Relaxed structures: R-3 CrCl3(0001) on R-3m NiCl2(0001)

1 cell of CrCl3(0001) on 3 of NiCl2(0001), with [11-20] along [01-10]; the film is strained by +0.3% and +0.3% in the plane and −0.3% along its normal. The learned potential PET-MAD placed the film on the substrate, for up to three pairs of terminations. DFT then relaxed up to 6 Å on each side of the interface, with the rest of the substrate held and the rest of the film rigid, and the same atoms of each slab alone.

The interface (48 Cl, 8 Cr and 12 Ni atoms), relaxed in r2SCAN+rVV10:
68
Lattice="0 5.9685 0 -5.1689 -2.9843 0 0 0 56" pbc="T T F"
Cl -1.723 -0.995 6.667
Cl -3.446 1.99 6.667
Cl 0 1.989 6.667
Ni -3.446 0 7.986
Ni 0 0 7.986
Ni -1.723 2.984 7.986
Cl -3.446 -1.99 9.304
Cl -1.723 0.995 9.304
Cl 0 3.979 9.304
Cl -3.446 0 12.365
Cl 0 0 12.365
Cl -1.723 2.984 12.365
Ni -3.446 -1.99 13.684
Ni -1.723 0.995 13.684
Ni 0 3.979 13.684
Cl -1.723 -0.995 15.003
Cl -3.446 1.99 15.003
Cl 0 1.99 15.003
Cl -3.446 -1.99 18.063
Cl -1.723 0.995 18.063
Cl 0 3.979 18.063
Ni -1.723 -0.995 19.382
Ni -3.446 1.99 19.382
Ni 0 1.99 19.382
Cl -3.446 0 20.701
Cl 0 0 20.701
Cl -1.723 2.984 20.701
Cl -1.723 -0.995 23.762
Cl -3.446 1.99 23.762
Cl 0 1.989 23.762
Ni -3.446 0 25.081
Ni 0 0 25.081
Ni -1.723 2.984 25.081
Cl -3.446 -1.99 26.399
Cl -1.723 0.995 26.399
Cl 0 3.979 26.399
Cl -3.387 -0.139 29.53
Cl -4.914 2.85 29.53
Cl -1.571 3.017 29.53
Cr -5.014 0.915 30.855
Cr -3.291 3.899 30.86
Cl -4.918 -1.016 32.184
Cl -3.39 1.963 32.184
Cl -1.565 4.781 32.184
Cl -3.192 -0.134 35.246
Cl -1.664 2.845 35.246
Cl -5.017 3.017 35.246
Cr -1.568 0.914 36.576
Cr -3.291 3.899 36.571
Cl -5.011 -1.188 37.901
Cl -3.195 1.968 37.901
Cl -1.667 4.947 37.901
Cl -3.294 0.032 40.963
Cl -5.109 2.845 40.963
Cl -1.469 2.85 40.963
Cr -5.014 0.915 42.292
Cr -1.568 0.915 42.288
Cl -5.113 -1.022 43.617
Cl -3.288 1.797 43.617
Cl -1.472 4.953 43.617
Cl -3.387 -0.139 46.679
Cl -4.914 2.85 46.679
Cl -1.571 3.017 46.679
Cr -5.014 0.915 48.004
Cr -3.291 3.899 48.009
Cl -4.918 -1.016 49.333
Cl -3.39 1.963 49.333
Cl -1.565 4.781 49.333

The strained slab of R-3 CrCl3(0001) alone (24 Cl and 8 Cr atoms), relaxed in r2SCAN+rVV10:
32
Lattice="0 5.9685 0 -5.1689 -2.9843 0 0 0 33.6" pbc="T T F"
Cl -3.387 -0.139 6.898
Cl -4.914 2.85 6.898
Cl -1.571 3.017 6.898
Cr -5.014 0.915 8.223
Cr -3.291 3.899 8.228
Cl -4.918 -1.016 9.553
Cl -3.39 1.963 9.553
Cl -1.565 4.781 9.553
Cl -3.192 -0.134 12.615
Cl -1.664 2.845 12.615
Cl -5.017 3.017 12.615
Cr -1.568 0.914 13.944
Cr -3.291 3.899 13.939
Cl -5.011 -1.188 15.269
Cl -3.195 1.968 15.269
Cl -1.667 4.947 15.269
Cl -3.294 0.032 18.331
Cl -5.109 2.845 18.331
Cl -1.469 2.85 18.331
Cr -5.014 0.915 19.661
Cr -1.568 0.915 19.656
Cl -5.113 -1.022 20.985
Cl -3.288 1.797 20.985
Cl -1.472 4.953 20.985
Cl -3.387 -0.139 24.047
Cl -4.914 2.85 24.047
Cl -1.571 3.017 24.047
Cr -5.014 0.915 25.372
Cr -3.291 3.899 25.377
Cl -4.918 -1.016 26.702
Cl -3.39 1.963 26.702
Cl -1.565 4.781 26.702
